Relaxed structures from a DFT study of an adatom of Pd on free-standing monolayer PdS2 (pentagonal)

They can include metastable forms and reference structures, such as a clean host or a free molecule. Learned potentials proposed many of the starting structures, and made any amorphous part.

A slab (Pd25S48, charge +2), relaxed in r2SCAN+rVV10:
73
Lattice="16.2222 11.0517 0 -16.2222 11.0517 0 0 0 17" pbc="T T F"
S 13.451 9.495 7.287
S -1.121 17.687 7.436
S -1.114 1.28 7.47
S -2.699 4.035 7.51
S 9.639 12.303 7.482
S 2.695 15.018 7.53
S 8.074 15.069 7.549
S 4.317 17.816 7.544
S -6.544 6.793 7.598
S -1.116 6.777 7.648
S -13.511 9.578 7.617
S 4.284 12.256 7.606
S -2.731 9.531 7.695
S 2.687 9.491 7.691
S 8.077 9.487 7.681
S -8.138 9.557 7.712
S -1.145 12.261 7.675
S -2.772 15.022 7.722
S 2.681 3.976 7.801
S 4.278 6.742 7.789
S 9.7 6.752 7.804
S -11.967 12.298 7.832
S -6.543 12.309 7.829
S -8.135 15.041 7.856
Pd -0.538 19.871 7.87
Pd 12.92 11.702 7.974
Pd 10.232 14.451 8.139
Pd 2.156 17.183 8.142
Pd -0.582 3.393 8.244
Pd -8.689 6.155 8.243
Pd -3.282 6.156 8.231
Pd 7.534 11.672 8.243
Pd 4.836 14.426 8.207
Pd -11.39 8.902 8.292
Pd -5.988 8.918 8.338
Pd -0.575 8.917 8.333
Pd 10.247 8.944 8.332
Pd 2.135 11.662 8.28
Pd -0.58 14.422 8.26
Pd -3.246 17.209 8.318
Pd 2.115 6.137 8.399
Pd 4.837 8.909 8.372
Pd -14.131 11.672 8.436
Pd -8.698 11.683 8.445
Pd -3.283 11.67 8.381
Pd 4.821 3.381 8.493
Pd 7.543 6.148 8.461
Pd -5.974 14.449 8.496
S -3.826 2.777 8.74
S 16.06 10.967 8.743
S 1.543 19.321 8.743
S 10.8 11.142 8.771
S 0.01 16.583 8.794
S -3.76 19.431 8.795
S -5.438 5.531 8.852
S 5.39 11.083 8.939
S 1.589 13.833 8.865
S 6.989 13.836 8.852
S 5.378 16.581 8.856
S -0.063 5.536 8.966
S -9.247 8.286 8.953
S -3.837 8.279 8.954
S 1.568 8.305 9.009
S 6.99 8.324 9.045
S -0.009 11.069 8.968
S 1.518 2.778 9.071
S 5.387 5.545 9.097
S -10.849 11.025 9.058
S -5.422 11.047 9.071
S -9.248 13.822 9.146
S -3.812 13.817 9.074
S -5.376 16.624 9.096
Pd 14.102 9.891 9.713

A slab (Pd25S48, charge +2, net moment 2 μB), relaxed in r2SCAN+rVV10:
73
Lattice="16.2222 11.0517 0 -16.2222 11.0517 0 0 0 17" pbc="T T F"
S 13.453 9.494 7.243
S -1.107 1.264 7.435
S -2.696 4.024 7.449
S 9.647 12.287 7.428
S 2.689 15.025 7.447
S -1.137 17.714 7.357
S -6.541 6.784 7.531
S 4.28 12.256 7.527
S 8.079 15.063 7.475
S 4.299 17.826 7.478
S -1.115 6.769 7.583
S -2.729 9.525 7.597
S 2.687 9.488 7.625
S 8.089 9.488 7.626
S -13.521 9.569 7.569
S -8.135 9.553 7.647
S -1.15 12.266 7.567
S -2.77 15.03 7.606
S 4.277 6.736 7.737
S 9.7 6.744 7.736
S -6.547 12.305 7.743
S 2.679 3.971 7.761
S -11.975 12.297 7.781
S -8.132 15.045 7.79
Pd 12.928 11.692 7.941
Pd -0.557 19.892 7.867
Pd 4.83 14.427 8.12
Pd 10.233 14.441 8.071
Pd 2.14 17.185 8.064
Pd -0.585 3.387 8.203
Pd -8.688 6.15 8.162
Pd -3.278 6.15 8.165
Pd -11.394 8.905 8.234
Pd 2.128 11.662 8.185
Pd 7.534 11.671 8.175
Pd -0.586 14.427 8.158
Pd -3.25 17.208 8.241
Pd 2.113 6.136 8.34
Pd -5.984 8.914 8.25
Pd -0.579 8.917 8.252
Pd 4.835 8.907 8.302
Pd 10.253 8.933 8.264
Pd -3.282 11.67 8.279
Pd 4.823 3.38 8.436
Pd 7.543 6.149 8.4
Pd -14.135 11.669 8.36
Pd -8.698 11.678 8.371
Pd -5.97 14.445 8.4
S -3.83 2.77 8.681
S 16.068 10.976 8.748
S 10.808 11.123 8.72
S -0.009 16.592 8.714
S 1.53 19.315 8.699
S -5.431 5.52 8.775
S 1.575 13.831 8.759
S 6.982 13.835 8.766
S 5.374 16.58 8.763
S -3.756 19.429 8.771
S -0.062 5.537 8.91
S -9.248 8.277 8.869
S -3.833 8.283 8.871
S 1.558 8.304 8.926
S -0.019 11.078 8.868
S 5.386 11.083 8.857
S 1.512 2.764 9.015
S 5.391 5.543 9.04
S 6.988 8.324 8.973
S -10.846 11.025 8.995
S -5.414 11.044 8.969
S -3.804 13.824 8.97
S -5.372 16.61 9.02
S -9.243 13.817 9.069
Pd 14.049 9.884 9.757

A slab (Pd25S48), relaxed in r2SCAN+rVV10:
73
Lattice="16.2222 11.0517 0 -16.2222 11.0517 0 0 0 17" pbc="T T F"
S -1.113 1.27 7.264
S -2.716 4.03 7.295
S 2.702 4.006 7.418
S -6.551 6.761 7.35
S -1.117 6.788 7.361
S -13.519 9.527 7.41
S -8.139 9.528 7.422
S -2.723 9.548 7.414
S -11.932 12.285 7.449
S 8.082 15.026 7.394
S 4.276 17.798 7.402
S 4.294 6.759 7.477
S 2.695 9.526 7.451
S 13.495 9.523 7.497
S 9.694 12.245 7.472
S -6.542 12.284 7.5
S -1.15 12.321 7.517
S 4.281 12.274 7.459
S 2.672 15.038 7.45
S 8.148 9.485 7.565
S -8.128 15.045 7.598
S -2.773 15.089 7.697
S -1.26 17.789 7.675
S 9.713 6.72 7.789
Pd 12.968 11.73 7.927
Pd -0.573 3.404 7.967
Pd -8.687 6.136 8.033
Pd -3.271 6.165 7.975
Pd -5.988 8.901 8.044
Pd 10.243 14.436 8.015
Pd -0.538 19.962 8.008
Pd 4.826 3.379 8.13
Pd 2.128 6.155 8.067
Pd -11.384 8.9 8.059
Pd -0.576 8.925 8.061
Pd 4.838 8.912 8.131
Pd -14.089 11.687 8.054
Pd -8.695 11.662 8.126
Pd 2.129 11.675 8.108
Pd 7.552 11.657 8.138
Pd 4.831 14.43 8.082
Pd 2.128 17.198 8.08
Pd -3.288 11.668 8.15
Pd -0.591 14.451 8.213
Pd 7.526 6.134 8.263
Pd -6.002 14.395 8.275
Pd 10.233 8.871 8.432
S -0.045 0.029 8.592
S -3.811 2.815 8.606
S -5.418 5.54 8.622
Pd -3.357 17.167 8.566
S 1.555 2.786 8.679
S -0.035 5.547 8.661
S -9.237 8.281 8.702
S -3.834 8.292 8.673
S 1.566 8.3 8.722
S -10.845 11.041 8.744
S 6.986 13.825 8.719
S 5.39 16.587 8.703
S 1.593 19.359 8.703
S 5.352 5.53 8.808
S 6.967 8.306 8.844
S -5.44 11.025 8.763
S -0.019 11.062 8.759
S 5.39 11.066 8.769
S 10.87 11.101 8.793
S -9.27 13.796 8.83
S 1.58 13.825 8.768
S 0.01 16.599 8.847
S -3.852 13.771 8.919
S -5.51 16.482 9.113
S -4.147 19.11 9.613
Pd 13.624 9.598 9.736

A slab (Pd25S48), relaxed in r2SCAN+rVV10:
73
Lattice="16.2222 11.0517 0 -16.2222 11.0517 0 0 0 17" pbc="T T F"
S -13.504 9.51 6.999
S -1.175 1.27 7.059
S 2.682 4.002 7.113
S 9.677 6.756 7.137
S 13.479 9.526 7.076
S -11.927 12.294 7.066
S -8.129 15.045 7.139
S -2.726 15.029 7.148
S -1.134 17.782 7.079
S 4.292 17.785 7.13
S -2.744 4.012 7.152
S -6.536 6.754 7.19
S -1.139 6.764 7.182
S 4.274 6.762 7.158
S -8.123 9.514 7.16
S -2.729 9.518 7.203
S 2.677 9.52 7.195
S 8.08 9.523 7.164
S -6.532 12.28 7.165
S -1.131 12.275 7.195
S 4.274 12.275 7.2
S 9.672 12.285 7.169
S 2.682 15.025 7.176
S 8.084 15.044 7.191
Pd -0.591 3.385 7.75
Pd -11.383 8.906 7.735
Pd -14.079 11.66 7.68
Pd -0.6 19.948 7.687
Pd 4.829 3.384 7.762
Pd -8.688 6.146 7.828
Pd 2.125 6.142 7.801
Pd 7.532 6.143 7.794
Pd -3.286 6.15 7.838
Pd -5.984 8.909 7.836
Pd -0.579 8.908 7.845
Pd 4.829 8.906 7.829
Pd 10.235 8.908 7.783
Pd -8.687 11.671 7.785
Pd -3.283 11.672 7.839
Pd 2.123 11.669 7.849
Pd 7.53 11.671 7.832
Pd 12.937 11.679 7.757
Pd -5.984 14.437 7.801
Pd -0.579 14.433 7.819
Pd 4.83 14.429 7.838
Pd 10.235 14.433 7.826
Pd -3.281 17.193 7.758
Pd 2.139 17.188 7.793
S 1.58 19.366 8.34
S 1.562 2.743 8.364
S -3.833 2.767 8.444
S -0.019 5.521 8.447
S 5.383 5.528 8.441
S -10.851 11.062 8.381
S 10.799 11.054 8.44
S -9.249 13.822 8.424
S -5.426 16.594 8.431
S -0.031 16.602 8.424
S -3.828 19.353 8.391
S 0.02 22.073 8.383
S -5.431 5.53 8.486
S -9.252 8.306 8.451
S -3.839 8.3 8.501
S 1.571 8.286 8.48
S 6.981 8.29 8.458
S -5.435 11.065 8.478
S -0.024 11.059 8.499
S 5.386 11.054 8.492
S -3.838 13.831 8.463
S 1.566 13.826 8.484
S 6.978 13.823 8.489
S 5.382 16.591 8.465
Pd 1.065 20.82 10.001

A slab (Pd25S48), relaxed in r2SCAN+rVV10:
73
Lattice="16.2222 11.0517 0 -16.2222 11.0517 0 0 0 17" pbc="T T F"
S -1.534 1.543 6.726
S -2.867 4.157 7.255
S -6.608 6.818 7.645
S -1.144 6.82 7.566
S -2.734 9.585 7.707
S 9.661 12.274 7.69
S 8.006 15.052 7.712
S 2.611 3.89 7.849
S 4.235 6.708 7.837
S -8.175 9.546 7.833
S 2.682 9.486 7.806
S 8.114 9.498 7.838
S -6.561 12.328 7.831
S -1.116 12.313 7.826
Pd -0.759 3.433 7.863
S 9.701 6.795 7.881
S 4.272 12.265 7.857
S -8.138 15.058 7.85
S -2.678 15.112 7.919
S 13.784 9.603 8.006
S -12.013 12.194 7.971
S 2.685 15.023 7.952
Pd 12.919 11.777 8.07
S 4.277 17.784 8.08
S -1.007 17.87 8.129
Pd -3.314 6.223 8.153
Pd 10.197 14.475 8.196
Pd -0.596 8.918 8.347
S -13.544 9.406 8.341
Pd -8.688 6.146 8.45
Pd 2.054 6.078 8.403
Pd -5.999 8.945 8.359
Pd -3.278 11.712 8.429
Pd 7.544 11.654 8.431
Pd -0.575 0.62 8.505
Pd 4.772 3.327 8.526
Pd 7.533 6.147 8.498
Pd 4.823 8.873 8.468
Pd 10.296 8.965 8.468
Pd 2.124 11.632 8.493
Pd -8.698 11.69 8.517
Pd 4.843 14.4 8.55
Pd -5.978 14.471 8.498
S -3.837 2.892 8.626
Pd -0.559 14.427 8.585
Pd -3.21 17.267 8.578
Pd -11.351 8.868 8.74
S -0.153 5.481 8.843
S -5.437 5.566 8.836
Pd 2.161 17.12 8.779
Pd -14.071 11.567 8.924
S 1.282 2.688 8.998
S 1.519 8.239 9.034
S -3.842 8.324 8.961
S 10.853 11.155 9.012
S 5.365 5.498 9.115
S 6.979 8.292 9.135
S -0.039 11.035 9.097
S 5.402 11.025 9.11
S -5.425 11.075 9.066
S -9.265 13.84 9.142
S 7.018 13.806 9.084
S -3.833 13.851 9.139
S -5.388 16.63 9.15
Pd -0.392 19.906 9.125
S -9.157 8.286 9.198
S 1.583 13.759 9.21
S -3.767 19.452 9.151
S -10.808 11.061 9.27
S 5.455 16.527 9.258
S -0.003 16.518 9.381
S 1.722 19.175 9.705
S 0.392 21.787 10.274

A slab (Pd25S48, charge +1, net moment 1 μB), relaxed in r2SCAN+rVV10:
73
Lattice="16.2222 11.0517 0 -16.2222 11.0517 0 0 0 17" pbc="T T F"
S 13.449 9.491 7.243
S -1.106 1.27 7.446
S -1.134 17.706 7.387
S -2.695 4.03 7.473
S 9.639 12.293 7.457
S 2.692 15.025 7.493
S 8.075 15.062 7.505
S 4.304 17.822 7.515
S -6.546 6.792 7.564
S -1.114 6.773 7.615
S -2.729 9.528 7.642
S -13.514 9.575 7.6
S -1.147 12.265 7.618
S 4.283 12.254 7.567
S 2.693 9.492 7.665
S 8.083 9.484 7.67
S -8.137 9.556 7.683
S -2.77 15.027 7.655
S 2.69 3.979 7.793
S 4.283 6.737 7.773
S 9.695 6.746 7.782
S -11.969 12.296 7.819
S -6.549 12.31 7.795
S -8.135 15.042 7.842
Pd 12.929 11.692 7.948
Pd -0.556 19.889 7.873
Pd 10.232 14.444 8.102
Pd 2.143 17.187 8.106
Pd -0.582 3.39 8.221
Pd -8.69 6.152 8.2
Pd -3.28 6.152 8.195
Pd 2.132 11.664 8.238
Pd 7.532 11.672 8.215
Pd -0.583 14.426 8.205
Pd 4.832 14.427 8.166
Pd -11.393 8.904 8.273
Pd -5.986 8.917 8.298
Pd -0.577 8.917 8.292
Pd 10.254 8.937 8.298
Pd -3.281 11.67 8.33
Pd -3.248 17.21 8.275
Pd 2.117 6.139 8.381
Pd 4.838 8.909 8.352
Pd -14.134 11.672 8.392
Pd -8.699 11.679 8.423
Pd 4.825 3.381 8.483
Pd 7.542 6.149 8.453
Pd -5.971 14.448 8.458
S -3.829 2.767 8.699
S 10.811 11.128 8.739
S 1.527 19.32 8.722
S -5.434 5.524 8.808
S 16.066 10.975 8.754
S 1.579 13.834 8.817
S 6.984 13.837 8.815
S -0.005 16.592 8.752
S 5.378 16.58 8.816
S -3.75 19.437 8.786
S -0.06 5.535 8.941
S -9.249 8.278 8.921
S -3.834 8.28 8.913
S -0.013 11.074 8.921
S 5.388 11.087 8.914
S 1.513 2.77 9.042
S 1.562 8.307 8.976
S 6.988 8.324 9.032
S -10.847 11.021 9.048
S -5.415 11.045 9.024
S -3.805 13.822 9.021
S 5.388 5.546 9.1
S -9.246 13.817 9.133
S -5.367 16.618 9.066
Pd 14.067 9.898 9.757

A slab (Pd25S48, charge +1, net moment 1 μB), relaxed in r2SCAN+rVV10:
73
Lattice="16.2222 11.0517 0 -16.2222 11.0517 0 0 0 17" pbc="T T F"
S -13.489 9.546 7.048
S -1.186 1.275 7.124
S -2.74 4.016 7.196
S 2.69 4.001 7.221
S -6.529 6.757 7.214
S -1.135 6.769 7.238
S -8.118 9.526 7.199
S 13.461 9.508 7.236
S -11.932 12.296 7.183
S -6.531 12.286 7.249
S 9.676 12.278 7.228
S -8.131 15.046 7.245
S 2.677 15.013 7.248
S 8.088 15.041 7.228
S -1.137 17.793 7.227
S 4.316 17.761 7.159
S 4.275 6.757 7.26
S 9.677 6.757 7.256
S -2.726 9.525 7.261
S 2.68 9.515 7.276
S 8.079 9.512 7.255
S -1.13 12.283 7.287
S 4.278 12.266 7.264
S -2.733 15.03 7.263
Pd -0.59 3.391 7.818
Pd -11.375 8.895 7.761
Pd -14.097 11.666 7.79
Pd 12.927 11.681 7.841
Pd -0.607 19.969 7.826
Pd 4.833 3.383 7.877
Pd -8.681 6.147 7.86
Pd 2.122 6.142 7.895
Pd 7.531 6.142 7.906
Pd -3.285 6.155 7.88
Pd -5.982 8.908 7.878
Pd -0.579 8.91 7.914
Pd 4.83 8.905 7.92
Pd 10.229 8.91 7.903
Pd -8.685 11.673 7.865
Pd -3.282 11.673 7.92
Pd 2.127 11.665 7.924
Pd 7.533 11.668 7.897
Pd -5.985 14.436 7.906
Pd -0.578 14.436 7.922
Pd 4.834 14.425 7.892
Pd 10.236 14.435 7.867
Pd -3.284 17.191 7.895
Pd 2.16 17.178 7.854
S 1.594 19.354 8.289
S -0.045 0.038 8.459
S -3.833 2.781 8.496
S 1.562 2.761 8.477
S -5.435 5.537 8.52
S -0.034 5.529 8.521
S -9.243 8.305 8.481
S -3.839 8.3 8.548
S -10.843 11.041 8.458
S -5.435 11.057 8.55
S 10.786 11.071 8.532
S -9.24 13.82 8.534
S 6.984 13.825 8.533
S -5.432 16.589 8.55
S -0.006 16.599 8.529
S 5.397 16.586 8.509
S -3.849 19.344 8.545
S 5.382 5.529 8.552
S 1.568 8.289 8.561
S 6.981 8.294 8.563
S -0.022 11.058 8.579
S 5.39 11.058 8.568
S -3.841 13.824 8.571
S 1.572 13.819 8.568
Pd 1.233 20.815 9.952

A slab (Pd25S48, charge -1, net moment 1 μB), relaxed in r2SCAN+rVV10:
73
Lattice="16.2222 11.0517 0 -16.2222 11.0517 0 0 0 17" pbc="T T F"
S -1.542 1.504 6.683
S -2.868 4.146 7.228
S -1.148 6.828 7.537
S -6.613 6.815 7.685
S -2.742 9.59 7.726
S 9.655 12.27 7.694
S 8.002 15.056 7.74
Pd -0.751 3.445 7.808
S 2.626 3.889 7.831
S 4.246 6.714 7.813
S 2.677 9.499 7.802
S 8.107 9.502 7.815
S 9.701 6.781 7.88
S -8.177 9.539 7.884
S -6.557 12.32 7.866
S -1.119 12.321 7.876
S 4.265 12.276 7.888
S -8.134 15.048 7.875
S -12 12.202 7.978
S 2.679 15.031 8.023
S -2.673 15.113 7.986
Pd -3.312 6.214 8.141
S 13.798 9.605 8.063
Pd 12.915 11.762 8.105
Pd 10.197 14.466 8.2
S 4.264 17.791 8.152
S -1.024 17.875 8.21
Pd -0.601 8.919 8.343
Pd 2.064 6.08 8.361
Pd -5.998 8.939 8.399
S -13.549 9.404 8.369
Pd 7.538 11.655 8.432
Pd -0.557 0.678 8.522
Pd 4.777 3.334 8.537
Pd -8.689 6.144 8.498
Pd 7.531 6.144 8.494
Pd 4.818 8.876 8.457
Pd 10.284 8.955 8.456
Pd 2.121 11.635 8.525
Pd -3.279 11.709 8.472
Pd -5.978 14.465 8.532
S -3.826 2.886 8.611
Pd -8.693 11.685 8.557
Pd 4.841 14.402 8.596
Pd -3.225 17.262 8.634
Pd -0.558 14.427 8.654
S -5.421 5.548 8.845
S -0.135 5.472 8.78
Pd -11.353 8.873 8.79
S 1.239 2.665 8.943
Pd -14.056 11.578 8.886
Pd 2.152 17.13 8.85
S 1.514 8.23 9.009
S -3.837 8.311 8.973
S 10.847 11.141 9.011
S 5.361 5.508 9.11
S 6.974 8.293 9.111
S -0.039 11.023 9.124
S 5.401 11.021 9.122
S -5.424 11.067 9.105
S 7.021 13.801 9.107
S -9.266 13.839 9.171
S -3.838 13.845 9.191
S -5.407 16.627 9.177
S -3.794 19.45 9.175
Pd -0.408 19.918 9.176
S -9.158 8.285 9.253
S -10.81 11.071 9.295
S 1.584 13.754 9.272
S 5.456 16.525 9.312
S -0.012 16.521 9.454
S 1.706 19.202 9.751
S 0.392 21.833 10.317

A slab (Pd25S48, charge -1, net moment 1 μB), relaxed in r2SCAN+rVV10:
73
Lattice="16.2222 11.0517 0 -16.2222 11.0517 0 0 0 17" pbc="T T F"
S -2.783 4.035 7.023
S -1.124 6.804 7.119
S -1.196 1.245 7.204
S -6.591 6.785 7.205
S -2.744 9.577 7.179
S 2.714 9.499 7.319
S -1.14 12.33 7.313
S 8.059 15.026 7.311
S -8.185 9.546 7.365
S 9.703 12.241 7.445
S -6.585 12.328 7.413
S 4.297 12.27 7.377
S 2.686 15.034 7.423
S 4.278 6.713 7.493
S 8.125 9.492 7.539
S -2.714 15.116 7.541
S 2.629 3.93 7.618
S 9.695 6.769 7.623
S -8.157 15.059 7.564
S 4.25 17.812 7.555
Pd -0.648 3.461 7.733
Pd -3.292 6.182 7.725
S -12.084 12.258 7.652
Pd -0.601 8.937 7.828
S -1.086 17.865 7.803
Pd -6.004 8.927 7.885
S -13.601 9.449 7.898
S 13.705 9.539 7.916
Pd -3.287 11.693 7.943
Pd 10.23 14.448 7.902
Pd -8.687 6.137 7.979
Pd 2.091 6.135 8.04
Pd 2.134 11.648 7.967
Pd 4.84 14.415 8.049
Pd 4.83 8.889 8.082
Pd -8.718 11.676 8.101
Pd 7.546 11.659 8.088
Pd 12.959 11.72 8.111
Pd -0.569 14.424 8.11
Pd 7.524 6.146 8.224
Pd -5.994 14.443 8.156
Pd 4.771 3.358 8.26
Pd -11.39 8.884 8.251
Pd 10.273 8.926 8.251
Pd 2.153 17.125 8.27
Pd -3.259 17.221 8.322
S -5.411 5.567 8.437
S -3.835 8.311 8.445
S -3.808 2.877 8.458
S -0.106 5.575 8.483
S 1.516 8.305 8.558
S -5.425 11.046 8.598
S -0.035 11.052 8.556
Pd -14.125 11.569 8.585
S -9.194 8.278 8.697
S 5.381 11.055 8.699
S -3.835 13.801 8.734
S 1.588 13.767 8.68
S 6.999 13.824 8.667
S 5.431 16.549 8.738
S 5.359 5.524 8.837
S 6.957 8.305 8.824
S -10.836 11.052 8.845
S 10.819 11.115 8.83
S -9.269 13.802 8.828
Pd -0.45 19.878 8.797
S 1.262 2.72 8.926
S 0.011 16.49 8.941
S -5.426 16.57 8.89
S -3.835 19.37 9.014
S 1.706 19.16 9.233
Pd -0.791 1.434 9.497
S 0.394 21.704 9.977

A slab (Pd25S48, charge -1, net moment 1 μB), relaxed in r2SCAN+rVV10:
73
Lattice="16.2222 11.0517 0 -16.2222 11.0517 0 0 0 17" pbc="T T F"
S -2.783 4.041 7.025
S -1.125 6.809 7.128
S -1.194 1.251 7.205
S -6.592 6.79 7.216
S -2.745 9.58 7.191
S 2.712 9.504 7.329
S -1.141 12.334 7.323
S 8.056 15.032 7.318
S -8.186 9.55 7.377
S 9.7 12.247 7.44
S -6.586 12.331 7.421
S 4.294 12.275 7.385
S 2.684 15.039 7.432
S 4.276 6.718 7.5
S 8.121 9.497 7.533
S -2.715 15.119 7.544
S 2.628 3.934 7.626
S 9.692 6.773 7.616
S -8.159 15.062 7.568
S 4.249 17.817 7.567
Pd -0.648 3.467 7.737
Pd -3.292 6.186 7.733
S -12.085 12.263 7.66
Pd -0.602 8.941 7.839
S -1.085 17.868 7.799
Pd -6.006 8.931 7.896
S -13.601 9.454 7.908
S 13.704 9.543 7.908
Pd 10.228 14.453 7.904
Pd -8.688 6.141 7.989
Pd 2.09 6.139 8.048
Pd -3.289 11.697 7.953
Pd 2.132 11.653 7.978
Pd 4.828 8.894 8.088
Pd -8.72 11.681 8.111
Pd 7.544 11.664 8.087
Pd 12.958 11.724 8.104
Pd -0.571 14.429 8.117
Pd 4.838 14.42 8.057
Pd 7.523 6.151 8.224
Pd 10.271 8.931 8.241
Pd -5.996 14.448 8.159
Pd 4.771 3.363 8.267
Pd -11.391 8.889 8.263
Pd 2.15 17.13 8.279
Pd -3.26 17.226 8.317
S -5.412 5.569 8.443
S -3.809 2.88 8.456
S -0.107 5.58 8.49
S -3.836 8.314 8.456
S 1.514 8.309 8.568
S -5.427 11.051 8.609
S -0.037 11.056 8.567
Pd -14.127 11.575 8.59
S -9.195 8.282 8.709
S 5.381 11.06 8.704
S -3.837 13.806 8.739
S 1.586 13.772 8.689
S 6.998 13.827 8.672
S 5.429 16.553 8.748
S 5.359 5.529 8.843
S 6.958 8.312 8.823
S 10.817 11.118 8.822
S -9.27 13.807 8.836
Pd -0.453 19.883 8.793
S 1.26 2.725 8.931
S -10.837 11.058 8.855
S 0.007 16.497 8.946
S -5.427 16.577 8.886
S -3.837 19.375 9.005
S 1.702 19.166 9.24
Pd -0.798 1.439 9.5
S 0.388 21.709 9.975

A slab (Pd25S48, charge -1, net moment 3 μB), relaxed in r2SCAN+rVV10:
73
Lattice="16.2222 11.0517 0 -16.2222 11.0517 0 0 0 17" pbc="T T F"
S -1.544 1.478 6.671
S -2.872 4.117 7.362
S -1.164 6.812 7.541
S -6.594 6.81 7.742
S 2.688 9.503 7.741
S 9.658 12.291 7.706
S 8.021 15.062 7.746
S 2.663 3.904 7.764
S 4.271 6.718 7.759
S 8.11 9.502 7.786
S -2.755 9.589 7.763
S 4.271 12.278 7.83
Pd -0.712 3.375 7.911
S 9.706 6.766 7.899
S -8.171 9.539 7.906
S -6.556 12.316 7.913
S -1.13 12.322 7.884
S -8.134 15.041 7.902
S -11.985 12.212 8.003
S 2.678 15.029 7.968
S -2.692 15.11 8.036
S 13.738 9.579 8.087
S 4.271 17.788 8.065
Pd -3.317 6.207 8.212
Pd 12.935 11.745 8.2
S -1.05 17.865 8.246
Pd 2.09 6.088 8.299
Pd -0.599 8.914 8.329
S -13.553 9.414 8.265
Pd 10.204 14.471 8.278
Pd 4.826 8.882 8.409
Pd 7.537 11.66 8.409
Pd -0.58 0.617 8.499
Pd 4.792 3.346 8.535
Pd -8.69 6.145 8.501
Pd 7.533 6.146 8.496
Pd -5.997 8.939 8.452
Pd 10.273 8.945 8.462
Pd 2.128 11.633 8.472
Pd -3.285 11.71 8.512
Pd 4.84 14.404 8.543
Pd -8.694 11.682 8.586
Pd -5.983 14.46 8.579
S -3.826 2.877 8.74
Pd -11.361 8.872 8.727
Pd -0.558 14.429 8.657
Pd -3.247 17.254 8.694
S -0.105 5.478 8.751
Pd -14.092 11.597 8.802
Pd 2.16 17.135 8.788
S 1.329 2.712 8.914
S -5.428 5.556 8.939
S 1.535 8.234 8.951
S -3.834 8.316 9.025
S 10.827 11.129 8.997
S 5.36 5.526 9.093
S 6.977 8.302 9.089
S -0.026 11.021 9.098
S 5.397 11.026 9.077
S 7.013 13.803 9.092
Pd -0.445 19.964 9.092
S -5.427 11.066 9.159
S -9.266 13.841 9.207
S -3.844 13.839 9.244
S 1.597 13.752 9.224
S -5.428 16.623 9.231
S -3.82 19.437 9.234
S -9.177 8.281 9.255
S -10.814 11.053 9.296
S 5.438 16.531 9.26
S 0.007 16.527 9.453
S 1.714 19.224 9.641
S -15.836 10.813 10.329

A slab (Pd25S48, charge -1, net moment 1 μB), relaxed in HSE06:
73
Lattice="16.2796 11.0471 0 -16.2796 11.0471 0 0 0 17" pbc="T T F"
S -1.565 1.515 6.714
S -2.853 4.134 7.233
S -1.151 6.816 7.545
S -6.646 6.815 7.662
S -2.742 9.581 7.716
S 9.672 12.257 7.679
S 8.029 15.05 7.714
Pd -0.748 3.436 7.826
S 2.645 3.884 7.843
S 4.261 6.709 7.817
S 2.695 9.492 7.791
S 8.139 9.496 7.809
S 9.726 6.775 7.88
S -8.197 9.535 7.881
S -6.586 12.315 7.865
S -1.132 12.312 7.858
S 4.272 12.27 7.872
S -8.158 15.039 7.886
S 13.839 9.6 8.044
S -12.038 12.199 7.995
S 2.694 15.029 8.007
S -2.682 15.103 7.981
Pd -3.32 6.206 8.113
Pd 12.932 11.757 8.066
Pd 10.223 14.46 8.152
S 4.271 17.791 8.16
S -1.047 17.859 8.197
Pd 2.079 6.079 8.35
Pd -0.601 8.914 8.319
Pd -6.019 8.934 8.369
Pd 4.835 8.873 8.435
Pd 10.315 8.951 8.436
S -13.58 9.405 8.399
Pd -3.29 11.701 8.444
Pd 7.557 11.651 8.401
Pd -0.58 0.616 8.507
Pd 4.802 3.334 8.533
Pd -8.721 6.142 8.464
Pd 7.558 6.143 8.483
Pd 2.128 11.631 8.489
Pd -8.72 11.681 8.546
Pd -5.999 14.458 8.517
S -3.867 2.882 8.559
Pd -0.562 14.419 8.62
Pd 4.855 14.399 8.561
Pd -3.242 17.253 8.614
S -5.437 5.543 8.775
S -0.117 5.478 8.768
Pd -11.387 8.871 8.791
Pd 2.158 17.125 8.83
S 1.279 2.685 8.94
S -3.859 8.305 8.925
Pd -14.094 11.573 8.909
S 1.518 8.234 8.968
S 10.871 11.135 8.972
S 5.391 5.511 9.087
S 6.993 8.294 9.077
S -0.031 11.023 9.073
S 5.421 11.02 9.078
S -5.433 11.061 9.062
S 7.032 13.8 9.053
S -5.423 16.62 9.146
S -3.81 19.446 9.134
S -9.191 8.28 9.217
S -9.3 13.833 9.152
S -3.856 13.837 9.152
S 1.58 13.751 9.216
Pd -0.411 19.894 9.155
S -10.832 11.07 9.276
S 5.483 16.517 9.266
S -0.009 16.512 9.405
S 1.697 19.192 9.727
S 0.421 21.803 10.286
